Relaxed crystal structures

Hf5TaGe4 (P4/m), relaxed in r2SCAN:
{"group": "P4/m", "cell": {"a": 7.014, "c": 3.718}, "sites": [["Hf", "1a", 0, 0, 0], ["Hf", "4k", 0.1765, 0.333, 0.5], ["Ta", "1c", 0.5, 0.5, 0], ["Ge", "4j", 0.1306, 0.6302, 0]]}
